Relaxed structures from a DFT study of Li on Zn's site next to a vacancy of Zn in ZnO (P63mc)

They can include metastable forms and reference structures, such as a clean host or a free molecule. Learned potentials proposed many of the starting structures, and made any amorphous part.

A periodic cell (LiO150Zn148, charge -2, net moment 1 μB), relaxed in r2SCAN:
299
Lattice="16.1778 0 0 -8.0889 14.0103 0 0 0 15.6339" pbc="T T T"
Zn 9.702 1.865 0.004
Zn 12.946 1.867 0.007
Zn -1.623 4.669 0.008
Zn 1.612 4.658 0
Zn 8.092 4.671 0.005
Zn 11.325 4.671 0.009
Zn -3.236 7.479 0.006
Zn -0.001 7.463 0.005
Zn 6.471 7.472 0.002
Zn 9.709 7.476 0.006
Zn -4.848 10.292 0.003
Li -6.511 13.145 0.038
Zn 3.247 13.079 0.001
O -0.014 1.88 1.983
O 3.222 1.889 1.976
O 6.486 1.884 1.974
O 9.71 1.871 1.984
O 12.937 1.872 1.987
O -1.626 4.675 1.988
O 1.609 4.679 1.983
O 4.854 4.677 1.974
O 8.096 4.678 1.986
O 11.324 4.672 1.988
O -3.238 7.471 1.986
O 0.001 7.462 1.986
O 3.236 7.472 1.98
O 6.47 7.47 1.983
O 9.705 7.468 1.984
O -1.606 10.245 1.977
O -4.859 10.256 1.971
O 1.623 10.27 1.974
O 4.852 10.272 1.978
O 8.081 10.264 1.978
O -6.5 13.08 1.984
O 0.022 13.078 1.973
O 3.242 13.078 1.983
O 6.458 13.077 1.978
O -3.239 13.064 2.268
Zn 4.844 0.919 2.529
Zn -1.627 12.141 2.542
Zn -4.884 12.175 2.528
Zn 1.622 0.906 2.559
Zn 8.078 0.926 2.592
Zn 11.322 0.932 2.606
Zn 14.564 0.93 2.597
Zn -0.001 3.735 2.602
Zn 3.233 3.734 2.588
Zn 6.469 3.735 2.593
Zn 9.704 3.734 2.608
Zn 12.941 3.736 2.612
Zn -1.621 6.543 2.61
Zn 1.62 6.538 2.608
Zn 4.852 6.535 2.601
Zn 8.087 6.542 2.611
Zn 11.324 6.543 2.611
Zn 0.005 9.337 2.599
Zn 3.235 9.341 2.601
Zn 6.472 9.342 2.603
Zn 9.704 9.348 2.6
Zn -3.237 9.357 2.6
Zn 1.619 12.141 2.593
Zn 4.858 12.141 2.602
Zn 8.108 12.154 2.571
O 1.605 0.946 4.569
O 8.098 0.939 4.579
O 11.326 0.935 4.588
O 14.55 0.936 4.582
O 4.855 0.979 4.575
O -0.008 3.746 4.586
O 9.709 3.74 4.59
O 12.939 3.738 4.593
O 3.23 3.755 4.576
O 6.477 3.752 4.578
O -1.62 6.537 4.592
O 1.619 6.541 4.59
O 4.853 6.542 4.585
O 8.087 6.54 4.591
O 11.322 6.535 4.592
O -3.237 9.329 4.583
O 0.01 9.327 4.583
O 3.237 9.338 4.584
O 6.465 9.335 4.586
O 9.697 9.326 4.582
O -4.893 12.115 4.585
O -1.575 12.116 4.583
O 1.633 12.139 4.579
O 4.848 12.138 4.585
O 8.064 12.134 4.575
Zn -3.239 13.074 5.041
Zn -0.002 1.869 5.192
Zn 3.231 1.87 5.172
Zn 6.469 1.87 5.185
Zn 9.706 1.868 5.208
Zn 12.941 1.868 5.214
Zn -1.62 4.671 5.218
Zn 1.615 4.67 5.208
Zn 4.852 4.668 5.2
Zn 8.089 4.671 5.213
Zn 11.323 4.67 5.22
Zn -3.238 7.473 5.213
Zn 0 7.469 5.214
Zn 3.236 7.473 5.214
Zn 6.469 7.472 5.215
Zn 9.705 7.472 5.217
Zn -4.858 10.275 5.191
Zn -1.616 10.271 5.193
Zn 1.617 10.275 5.204
Zn 4.853 10.274 5.211
Zn 8.088 10.278 5.198
Zn -6.482 13.079 5.162
Zn 0.003 13.074 5.189
Zn 3.237 13.077 5.21
Zn 6.468 13.076 5.201
O -3.235 13.076 7.091
O -0.011 1.875 7.176
O 3.228 1.878 7.162
O 6.48 1.877 7.172
O 9.713 1.873 7.188
O 12.939 1.87 7.194
O -1.621 4.672 7.197
O 1.614 4.674 7.189
O 4.853 4.675 7.182
O 8.091 4.674 7.193
O 11.324 4.671 7.2
O -3.237 7.465 7.193
O 0.001 7.468 7.195
O 3.236 7.473 7.195
O 6.469 7.472 7.196
O 9.704 7.469 7.197
O -4.857 10.261 7.178
O -1.616 10.262 7.179
O 1.621 10.272 7.186
O 4.852 10.273 7.193
O 8.084 10.269 7.182
O -6.485 13.08 7.158
O 0.011 13.079 7.175
O 3.238 13.077 7.191
O 6.463 13.078 7.184
Zn 4.85 0.918 7.744
Zn -4.843 12.155 7.74
Zn 1.616 0.934 7.779
Zn 8.087 0.934 7.798
Zn 11.323 0.932 7.822
Zn 14.562 0.933 7.814
Zn 0.001 3.734 7.817
Zn 3.236 3.732 7.804
Zn 6.467 3.734 7.809
Zn 9.704 3.735 7.824
Zn 12.942 3.735 7.826
Zn -1.618 6.54 7.825
Zn 1.618 6.536 7.824
Zn 4.852 6.535 7.824
Zn 8.086 6.538 7.826
Zn 11.323 6.54 7.826
Zn -3.238 9.343 7.806
Zn 0 9.343 7.812
Zn 3.234 9.341 7.824
Zn 6.472 9.342 7.821
Zn 9.705 9.345 7.815
Zn 1.616 12.141 7.812
Zn 4.854 12.143 7.821
Zn 8.091 12.144 7.796
Zn -1.635 12.152 7.751
O 4.852 0.933 9.73
O -4.854 12.144 9.729
O -1.62 12.144 9.737
O 1.612 0.936 9.754
O 8.092 0.937 9.772
O 11.324 0.933 9.799
O 14.559 0.934 9.791
O -0.001 3.736 9.794
O 3.236 3.738 9.78
O 6.468 3.74 9.785
O 9.705 3.737 9.801
O 12.941 3.736 9.803
O -1.619 6.539 9.802
O 1.617 6.537 9.801
O 4.853 6.537 9.802
O 8.088 6.538 9.804
O 11.323 6.539 9.804
O -3.24 9.339 9.782
O 0.003 9.34 9.788
O 3.235 9.34 9.802
O 6.471 9.341 9.799
O 9.704 9.342 9.792
O 1.621 12.14 9.788
O 4.854 12.143 9.799
O 8.086 12.141 9.773
Zn 0.011 1.861 10.423
Zn 3.238 1.855 10.396
Zn 6.458 1.858 10.396
Zn 9.699 1.863 10.427
Zn 12.945 1.864 10.43
Zn -1.614 4.669 10.432
Zn 1.623 4.662 10.43
Zn 4.849 4.661 10.432
Zn 8.081 4.665 10.431
Zn 11.322 4.67 10.433
Zn -3.236 7.482 10.43
Zn 0 7.478 10.432
Zn 3.234 7.471 10.434
Zn 6.469 7.474 10.434
Zn 9.706 7.48 10.431
Zn -4.852 10.296 10.405
Zn -1.621 10.289 10.401
Zn 1.613 10.277 10.433
Zn 4.854 10.276 10.434
Zn 8.091 10.285 10.428
Zn -6.462 13.079 10.388
Zn -3.239 13.079 10.371
Zn -0.013 13.074 10.399
Zn 3.232 13.073 10.432
Zn 6.481 13.075 10.427
O -6.461 13.079 12.347
O -3.246 13.073 12.336
O 0 1.864 12.39
O 3.226 1.856 12.352
O 6.475 1.861 12.358
O 9.707 1.868 12.401
O 12.943 1.866 12.405
O -1.617 4.671 12.407
O 1.621 4.665 12.402
O 4.85 4.661 12.404
O 8.083 4.668 12.406
O 11.323 4.672 12.409
O -3.238 7.478 12.406
O 0.001 7.476 12.405
O 3.236 7.473 12.409
O 6.468 7.474 12.409
O 9.706 7.479 12.407
O -4.851 10.294 12.378
O -1.625 10.274 12.363
O 1.613 10.278 12.406
O 4.854 10.275 12.409
O 8.094 10.282 12.398
O -0.003 13.083 12.362
O 3.235 13.072 12.406
O 6.481 13.075 12.397
Zn 8.074 0.927 13.026
Zn 11.322 0.931 13.035
Zn 14.571 0.931 13.036
Zn 0.007 3.723 13.037
Zn 3.236 3.693 13.044
Zn 6.463 3.705 13.041
Zn 9.701 3.733 13.035
Zn 12.944 3.734 13.035
Zn -1.617 6.543 13.035
Zn 1.616 6.531 13.036
Zn 4.852 6.525 13.039
Zn 8.088 6.537 13.034
Zn 11.325 6.544 13.036
Zn 3.23 9.345 13.039
Zn 6.483 9.35 13.04
Zn -3.236 9.363 13.025
Zn -0.022 9.358 13.041
Zn 9.719 9.361 13.028
Zn 4.864 12.149 13.038
Zn -4.83 12.188 13.039
Zn 1.592 12.154 13.042
Zn 1.63 0.917 13.066
Zn 4.85 0.91 13.055
Zn -1.644 12.162 13.057
Zn 8.125 12.164 13.066
O 4.846 1.108 14.932
O -5.097 12.044 14.92
O -1.482 12.05 14.936
O 8.104 0.943 14.998
O 11.328 0.94 15.011
O 14.549 0.939 15.009
O 1.594 0.955 14.996
O -0.018 3.743 15.01
O 9.713 3.739 15.012
O 12.937 3.737 15.011
O 3.217 3.754 15.008
O 6.494 3.752 15.009
O -1.626 6.535 15.012
O 1.618 6.535 15.011
O 4.856 6.533 15.014
O 8.095 6.543 15.011
O 11.324 6.535 15.013
O -3.248 9.331 15.003
O 0.008 9.309 15.009
O 3.238 9.343 15.015
O 6.48 9.338 15.015
O 9.71 9.33 15.006
O 4.868 12.149 15.012
O 8.092 12.14 15.001
O 1.642 12.153 15.011
Zn 3.222 1.803 15.614
Zn 6.443 1.827 15.622
Zn 0.022 1.85 15.63
Zn 4.849 4.638 15.62
Zn 3.235 7.469 15.631
Zn -1.631 10.302 15.626
Zn 1.599 10.286 15.62
Zn 4.861 10.28 15.63
Zn 8.105 10.317 15.625
Zn -0.051 13.073 15.62
Zn 6.52 13.073 15.627

A periodic cell (LiO150Zn148, charge -3), relaxed in r2SCAN:
299
Lattice="16.1778 0 0 -8.0889 14.0103 0 0 0 15.6339" pbc="T T T"
Zn 9.706 1.87 0.003
Zn -3.24 7.472 0
Zn 6.474 7.472 0
Zn 1.617 10.275 0.005
Zn -0.007 13.077 -0.001
Zn 3.242 13.077 -0.001
O -0.093 1.916 1.975
O 3.327 1.916 1.975
O 6.502 1.871 1.968
O 9.706 1.871 1.983
O 12.91 1.871 1.968
O -1.633 4.689 1.967
O 1.617 4.685 1.964
O 4.867 4.689 1.967
O 8.092 4.669 1.976
O 11.32 4.669 1.976
O -3.236 7.461 1.982
O 0 7.476 1.981
O 3.234 7.476 1.981
O 6.47 7.461 1.981
O 9.706 7.459 1.975
O -4.837 10.232 1.965
O 8.071 10.232 1.965
O -1.608 10.265 1.978
O 1.617 10.271 1.986
O 4.842 10.265 1.978
O -6.472 12.962 2.03
O -3.209 13.066 1.968
O 0.01 13.073 1.982
O 3.224 13.073 1.982
O 6.443 13.067 1.968
Zn 1.617 0.889 2.166
Zn 4.863 0.927 2.574
Zn 8.093 0.929 2.605
Zn 11.319 0.929 2.605
Zn 14.549 0.927 2.574
Zn -0.002 3.736 2.577
Zn 3.236 3.736 2.577
Zn 6.464 3.731 2.589
Zn 9.706 3.737 2.604
Zn 12.947 3.731 2.589
Zn -1.617 6.538 2.604
Zn 1.617 6.535 2.599
Zn 4.851 6.538 2.604
Zn 8.089 6.536 2.603
Zn 11.323 6.536 2.603
Zn -3.23 9.332 2.597
Zn 0 9.338 2.611
Zn 3.234 9.338 2.611
Zn 6.464 9.332 2.597
Zn 9.706 9.346 2.576
Zn -4.851 12.13 2.552
Zn -1.615 12.137 2.593
Zn 1.617 12.138 2.612
Zn 4.849 12.137 2.593
Zn 8.085 12.13 2.552
O 1.617 0.941 4.409
O 4.877 0.928 4.563
O 8.096 0.932 4.586
O 11.316 0.932 4.586
O 14.535 0.928 4.563
O 6.477 3.739 4.573
O 9.706 3.736 4.587
O 12.935 3.739 4.573
O -0.006 3.757 4.564
O 3.24 3.757 4.564
O -1.619 6.54 4.586
O 1.617 6.549 4.579
O 4.853 6.54 4.586
O 8.088 6.534 4.586
O 11.323 6.534 4.586
O -3.226 9.328 4.58
O 0.002 9.338 4.591
O 3.232 9.338 4.591
O 6.461 9.328 4.58
O 9.706 9.326 4.564
O -4.826 12.119 4.558
O -1.6 12.132 4.575
O 1.617 12.138 4.592
O 4.834 12.132 4.575
O 8.06 12.119 4.558
Zn -6.472 13.108 5.04
Zn 0.035 1.843 5.083
Zn 3.199 1.843 5.083
Zn 6.467 1.869 5.2
Zn 9.706 1.868 5.219
Zn 12.945 1.869 5.2
Zn -1.618 4.663 5.201
Zn 1.617 4.666 5.186
Zn 4.852 4.663 5.201
Zn 8.086 4.668 5.215
Zn 11.326 4.668 5.215
Zn -3.237 7.469 5.216
Zn -0.001 7.467 5.215
Zn 3.236 7.467 5.215
Zn 6.471 7.469 5.216
Zn 9.706 7.473 5.211
Zn -4.857 10.271 5.184
Zn -1.622 10.273 5.212
Zn 1.617 10.272 5.221
Zn 4.856 10.273 5.212
Zn 8.091 10.271 5.184
Zn -3.235 13.073 5.173
Zn -0.002 13.076 5.215
Zn 3.236 13.076 5.215
Zn 6.469 13.073 5.173
O -0.003 1.869 7.085
O 3.237 1.869 7.085
O -6.472 13.077 7.059
O -3.225 13.074 7.149
O 6.46 13.074 7.149
O 6.476 1.873 7.175
O 9.706 1.868 7.196
O 12.936 1.873 7.175
O -1.625 4.672 7.176
O 1.617 4.676 7.161
O 4.859 4.672 7.176
O 8.089 4.67 7.193
O 11.323 4.67 7.193
O -3.236 7.471 7.194
O -0.001 7.472 7.193
O 3.235 7.472 7.193
O 6.47 7.471 7.194
O 9.706 7.47 7.189
O -4.855 10.261 7.161
O -1.618 10.272 7.19
O 1.617 10.273 7.199
O 4.852 10.272 7.19
O 8.089 10.261 7.161
O 0.001 13.075 7.192
O 3.233 13.075 7.192
Zn 1.617 0.927 7.716
Zn -4.874 12.157 7.745
Zn 8.108 12.157 7.745
Zn 4.829 0.938 7.771
Zn 8.079 0.935 7.823
Zn 11.333 0.935 7.823
Zn 14.583 0.938 7.77
Zn 0.004 3.709 7.774
Zn 3.23 3.709 7.774
Zn 6.464 3.732 7.823
Zn 9.706 3.736 7.827
Zn 12.948 3.732 7.823
Zn -1.618 6.529 7.824
Zn 1.617 6.525 7.819
Zn 4.852 6.529 7.824
Zn 8.089 6.539 7.825
Zn 11.323 6.54 7.825
Zn -3.246 9.347 7.821
Zn -0.005 9.339 7.826
Zn 3.24 9.339 7.826
Zn 6.481 9.347 7.821
Zn 9.706 9.35 7.817
Zn -1.632 12.148 7.817
Zn 1.617 12.145 7.827
Zn 4.866 12.148 7.817
O 1.617 0.937 9.675
O 4.849 0.927 9.733
O 14.563 0.927 9.733
O 0.006 3.738 9.736
O 3.229 3.738 9.736
O -4.846 12.146 9.705
O 8.08 12.146 9.705
O 8.085 0.937 9.795
O 11.327 0.937 9.795
O 6.467 3.734 9.794
O 9.706 3.739 9.801
O 12.945 3.734 9.794
O -1.621 6.536 9.796
O 1.617 6.543 9.792
O 4.855 6.536 9.796
O 8.091 6.539 9.8
O 11.321 6.539 9.8
O -3.243 9.345 9.792
O -0.003 9.341 9.801
O 3.237 9.341 9.801
O 6.477 9.345 9.792
O 9.706 9.35 9.787
O -1.618 12.142 9.788
O 1.617 12.145 9.802
O 4.852 12.142 9.788
Zn 0.042 1.84 10.437
Zn 3.192 1.84 10.437
Zn 6.432 1.853 10.427
Zn 9.706 1.864 10.428
Zn 12.98 1.853 10.427
Zn -1.59 4.647 10.428
Zn 1.617 4.647 10.403
Zn 4.824 4.647 10.428
Zn 8.078 4.667 10.433
Zn 11.334 4.667 10.433
Zn -3.236 7.48 10.429
Zn -0.002 7.466 10.428
Zn 3.237 7.466 10.428
Zn 6.471 7.48 10.429
Zn 9.706 7.493 10.432
Zn -4.865 10.324 10.432
Zn -1.63 10.28 10.429
Zn 1.617 10.275 10.429
Zn 4.865 10.28 10.429
Zn 8.099 10.324 10.432
Zn -6.472 13.112 10.406
Zn -3.267 13.083 10.405
Zn -0.011 13.079 10.429
Zn 3.245 13.079 10.429
Zn 6.502 13.083 10.405
O -0.17 1.969 12.306
O 3.404 1.969 12.306
O -6.472 12.872 12.263
O 6.505 1.861 12.392
O 9.706 1.867 12.402
O 12.907 1.861 12.392
O -1.629 4.708 12.394
O 1.617 4.7 12.376
O 4.864 4.708 12.394
O 8.086 4.671 12.407
O 11.326 4.671 12.407
O -3.236 7.479 12.402
O 0.002 7.485 12.404
O 3.233 7.485 12.404
O 6.47 7.479 12.402
O 9.706 7.478 12.405
O -4.833 10.26 12.39
O -1.61 10.274 12.403
O 1.617 10.274 12.405
O 4.845 10.274 12.403
O 8.067 10.26 12.39
O -3.224 13.064 12.37
O 0.003 13.067 12.404
O 3.231 13.067 12.404
O 6.459 13.064 12.37
Zn 4.81 0.926 13
Zn 8.088 0.928 13.03
Zn 11.324 0.928 13.03
Zn 14.602 0.926 13
Zn 0.02 3.705 13
Zn 3.215 3.705 13
Zn 6.444 3.721 13.008
Zn 9.706 3.735 13.025
Zn 12.968 3.721 13.008
Zn -1.619 6.547 13.031
Zn 1.617 6.536 13.029
Zn 4.853 6.547 13.031
Zn 8.088 6.545 13.025
Zn 11.324 6.545 13.025
Zn -0.003 9.346 13.037
Zn 3.237 9.346 13.037
Zn -3.244 9.354 13.035
Zn 6.478 9.354 13.035
Zn 9.706 9.384 13.011
Zn 1.617 12.142 13.036
Zn -1.639 12.15 13.032
Zn 4.874 12.15 13.032
Zn -4.906 12.204 13.059
Zn 8.14 12.204 13.059
O 4.887 0.932 14.983
O 8.101 0.932 15.01
O 11.311 0.932 15.01
O 14.525 0.932 14.983
O 6.476 3.738 14.996
O 9.706 3.736 15.007
O 12.936 3.738 14.996
O -0.01 3.755 14.985
O 3.244 3.755 14.985
O -1.62 6.544 15.011
O 1.617 6.541 15.01
O 4.854 6.544 15.011
O 8.089 6.533 15.006
O 11.323 6.533 15.006
O -3.229 9.326 15.012
O 0.001 9.342 15.016
O 3.234 9.342 15.016
O 6.463 9.327 15.012
O 9.706 9.326 14.996
O -4.829 12.121 14.995
O -1.61 12.144 15.01
O 1.617 12.14 15.014
O 4.844 12.144 15.01
O 8.063 12.121 14.995
Zn 0.012 1.842 15.541
Zn 3.222 1.842 15.541
O 1.617 0.89 15.59
Zn 6.468 1.865 15.619
Zn 12.944 1.865 15.619
Zn 1.617 4.645 15.612
Zn -1.615 4.663 15.618
Zn 4.849 4.663 15.618
Zn 8.085 4.667 15.627
Zn 11.327 4.667 15.627
Zn -0.001 7.469 15.632
Zn 3.235 7.469 15.632
Zn 9.706 7.479 15.625
Zn -4.865 10.308 15.607
Zn -1.631 10.283 15.627
Zn 4.865 10.283 15.627
Zn 8.099 10.308 15.607
Li -6.472 13.036 15.631
Zn -3.286 13.077 15.608
Zn 6.52 13.077 15.608
